Relaxed structures from a DFT study of a free-standing (110) film of 6 cation layers cut from tetragonal (P42/nmc) ZrO2; indexed on a 3.6 × 3.6 × 5.2 Å cell, at -1.5% biaxial strain, bare

They can include metastable forms, forms that only their symmetry keeps from distorting, and reference structures, such as a clean host or a free molecule. Many lattices were held, and may come from another functional. Learned potentials proposed many of the starting structures, and made any amorphous part.

A bulk crystal (ZrO2), relaxed in r2SCAN+rVV10 with the lattice of the film's plane held:
{"group": "Ccce", "origin": 2, "cell": {"a": 5.007, "b": 5.115, "c": 5.126}, "sites": [["O", "8h", 0.25, 0, 0.0446], ["Zr", "4a", 0, 0.25, 0.25]]}

A film (24 O and 12 Zr atoms), relaxed in r2SCAN+rVV10:
36
Lattice="5.0075 0 0 0 5.1258 0 0 0 28.9" pbc="T T F"
O 1.21 1.285 6.991
O 3.701 3.811 6.995
Zr 2.451 5.113 7.922
Zr 4.956 2.548 7.987
O 3.723 1.196 8.934
O 1.197 3.886 8.934
O 1.182 1.33 9.555
O 3.741 3.748 9.561
Zr 2.446 2.553 10.563
Zr 4.95 5.116 10.594
O 3.748 1.44 11.691
O 1.149 3.665 11.694
O 1.181 1.066 12.031
O 3.713 4.042 12.033
Zr 4.948 2.553 13.116
Zr 2.443 5.115 13.21
O 3.697 1.062 14.449
O 1.192 1.547 14.449
O 3.696 3.558 14.451
O 1.193 4.042 14.451
Zr 4.945 5.112 15.69
Zr 2.444 2.547 15.784
O 1.214 1.054 16.863
O 3.689 4.029 16.871
O 3.654 1.43 17.204
O 1.245 3.655 17.21
Zr 4.947 2.548 18.336
Zr 2.445 5.109 18.306
O 1.224 1.339 19.337
O 3.671 3.756 19.345
O 3.686 1.2 19.965
O 1.205 3.89 19.967
Zr 2.44 2.54 20.913
Zr 4.942 5.101 20.977
O 1.185 1.275 21.904
O 3.702 3.801 21.909

A film (24 O and 12 Zr atoms), relaxed in r2SCAN+rVV10:
36
Lattice="5.0075 0 0 0 5.1258 0 0 0 29.1" pbc="T T F"
O 3.754 1.27 7.011
O 1.25 3.833 7.011
Zr 5.005 2.551 7.956
Zr 2.502 5.114 7.956
O 1.25 1.271 8.896
O 3.754 3.834 8.896
O 3.755 1.273 9.632
O 1.252 3.836 9.632
Zr 2.509 2.559 10.608
Zr 0.006 5.122 10.608
O 1.252 1.282 11.608
O 3.756 3.845 11.608
O 3.755 1.284 12.231
O 1.252 3.846 12.231
Zr 2.504 0.001 13.238
Zr 0.001 2.564 13.238
O 1.252 1.283 14.252
O 3.756 3.846 14.252
O 3.755 1.282 14.847
O 1.251 3.845 14.847
Zr 2.5 2.562 15.861
Zr 5.004 5.124 15.861
O 1.251 1.279 16.869
O 3.755 3.841 16.869
O 3.755 1.279 17.492
O 1.251 3.842 17.492
Zr 2.5 0 18.492
Zr 5.003 2.563 18.492
O 1.254 1.287 19.467
O 3.758 3.85 19.467
O 3.76 1.29 20.204
O 1.256 3.853 20.204
Zr 0.006 0.01 21.144
Zr 2.51 2.573 21.144
O 1.257 1.292 22.089
O 3.761 3.854 22.089
